Relaxed structures: Fm-3m KCl(110) on P42/nmc ZrO2(100)

2 cells of KCl(110) on 3 of ZrO2(100), with [001] along [011]; the film is strained by +2.1% and −0.2% in the plane and −0.5% along its normal. The learned potential PET-MAD placed the film on the substrate, for up to three pairs of terminations. DFT then relaxed up to 6 Å on each side of the interface, with the rest of the substrate held and the rest of the film rigid, and the same atoms of each slab alone.

The interface (18 Cl, 18 K, 66 O and 33 Zr atoms), relaxed in r2SCAN+rVV10:
135
Lattice="3.5958 5.2012 0 -7.1917 5.2012 0 0 0 51.2" pbc="T T F"
O -1.799 3.429 6.731
O 1.797 3.429 6.731
O -5.395 6.178 6.676
O -1.799 6.178 6.676
O 1.797 6.178 6.676
O -1.799 8.63 6.731
Zr 0 2.107 7.015
Zr -3.596 7.309 7.015
Zr 0 7.309 7.015
Zr -5.393 4.759 8.281
Zr -1.797 4.759 8.281
Zr 1.799 4.759 8.281
O 0.001 0.749 8.535
O -3.594 5.95 8.535
O 0.001 5.95 8.535
O -3.597 3.389 8.568
O -0.001 3.389 8.568
O -3.597 8.59 8.568
O -5.396 4.185 10.345
O -1.8 4.185 10.345
O 1.796 4.185 10.345
O -1.797 1.598 10.499
Zr 0.003 2.546 10.502
O -5.393 6.799 10.499
O -1.797 6.799 10.499
Zr -3.593 7.747 10.502
Zr 0.003 7.747 10.502
O 0 1.041 12.187
O -3.596 3.642 12.187
O 0 3.642 12.187
Zr -5.394 5.201 12.187
Zr -1.798 5.201 12.187
Zr 1.798 5.201 12.187
O -3.596 6.242 12.187
O 0 6.242 12.187
O -3.596 8.843 12.187
O -1.798 1.56 13.985
Zr -3.596 2.601 13.985
Zr 0 2.601 13.985
O -5.394 4.16 13.985
O -1.798 4.16 13.985
O 1.798 4.16 13.985
O -5.394 6.761 13.985
O -1.798 6.761 13.985
Zr -3.596 7.802 13.985
O 0 1.041 15.783
O -3.596 3.642 15.783
O 0 3.642 15.783
Zr -5.394 5.201 15.783
Zr -1.798 5.201 15.783
Zr 1.798 5.201 15.783
O -3.596 6.242 15.783
O 0 6.242 15.783
O -3.596 8.843 15.783
O -1.798 1.56 17.581
Zr -3.596 2.601 17.581
Zr 0 2.601 17.581
O -5.394 4.16 17.581
O -1.798 4.16 17.581
O 1.798 4.16 17.581
O -5.394 6.761 17.581
O -1.798 6.761 17.581
Zr -3.596 7.802 17.581
O 0 1.041 19.378
O -3.596 3.642 19.378
O 0 3.642 19.378
Zr -5.394 5.201 19.378
Zr -1.798 5.201 19.378
Zr 1.798 5.201 19.378
O -3.596 6.242 19.378
O 0 6.242 19.378
O -3.596 8.843 19.378
O -1.797 1.587 21.122
Zr -0.001 2.567 21.098
O -5.404 6.784 21.107
O -1.787 6.796 21.062
Zr -3.593 7.731 21.069
Zr 0.002 7.761 21.098
O -5.365 4.178 21.201
O -1.785 4.183 21.218
O 1.752 4.187 21.201
O -3.562 6.065 22.94
O -3.622 8.703 22.919
O -0.015 0.84 23.047
O -3.58 3.493 23.014
O 0.01 3.47 23.021
O -0.027 6.064 23.04
Zr -5.394 4.884 23.198
Zr -1.781 4.858 23.233
Zr 1.775 4.882 23.208
Zr -3.594 7.442 24.475
Zr -0.001 2.188 24.619
Zr -0.014 7.463 24.62
O -1.772 3.586 24.846
O 1.851 3.583 24.82
O -5.337 6.295 24.795
O -1.864 8.778 24.76
O -1.839 6.287 24.875
O 1.765 6.281 24.86
K 1.886 4.699 27.104
K -1.887 5.048 27.111
Cl 0.117 2.029 27.277
Cl -0.122 7.738 27.271
K -5.394 4.885 28.838
Cl -3.598 7.487 28.844
Cl 0.001 4.882 29.546
K -1.802 2.281 29.593
Cl 0.092 0.834 31.369
K 1.883 3.442 31.354
Cl -3.685 3.742 31.367
K -1.878 6.334 31.352
K -1.794 2.289 33.602
K -5.39 4.889 33.602
Cl 0.004 4.889 33.602
Cl -3.592 7.49 33.602
Cl 0.004 0.988 35.798
Cl -3.592 3.589 35.798
K 1.802 3.589 35.798
K -1.794 6.189 35.798
K -1.794 2.289 37.994
K -5.39 4.889 37.994
Cl 0.004 4.889 37.994
Cl -3.592 7.49 37.994
Cl 0.004 0.988 40.19
Cl -3.592 3.589 40.19
K 1.802 3.589 40.19
K -1.794 6.189 40.19
K -1.789 2.293 42.423
K -5.385 4.893 42.423
Cl 0.003 4.893 42.415
Cl -3.593 7.494 42.415
Cl 0.004 0.985 44.534
Cl -3.592 3.585 44.534
K 1.797 3.59 44.483
K -1.799 6.191 44.483

The strained slab of Fm-3m KCl(110) alone (18 Cl and 18 K atoms), relaxed in r2SCAN+rVV10:
36
Lattice="3.5958 5.2012 0 -7.1917 5.2012 0 0 0 30.72" pbc="T T F"
Cl 0.013 0.987 6.635
Cl -3.589 3.587 6.621
K 1.807 3.6 6.696
K -1.8 6.192 6.689
K -1.788 2.294 8.734
K -5.375 4.894 8.742
Cl 0.002 4.897 8.763
Cl -3.586 7.497 8.771
Cl 0.012 0.995 10.973
Cl -3.589 3.592 10.974
K 1.807 3.604 10.986
K -1.794 6.191 10.992
K -1.792 2.291 13.166
K -5.388 4.891 13.166
Cl 0.006 4.891 13.166
Cl -3.59 7.492 13.166
Cl 0.006 0.99 15.362
Cl -3.59 3.591 15.362
K 1.804 3.591 15.362
K -1.792 6.191 15.362
K -1.792 2.291 17.558
K -5.388 4.891 17.558
Cl 0.006 4.891 17.558
Cl -3.59 7.492 17.558
Cl 0.006 0.99 19.755
Cl -3.59 3.591 19.755
K 1.804 3.591 19.755
K -1.792 6.191 19.755
K -1.787 2.295 21.987
K -5.383 4.895 21.987
Cl 0.005 4.895 21.98
Cl -3.59 7.496 21.98
K 1.799 3.592 24.048
K -1.797 6.193 24.048
Cl 0.006 0.986 24.099
Cl -3.59 3.587 24.099
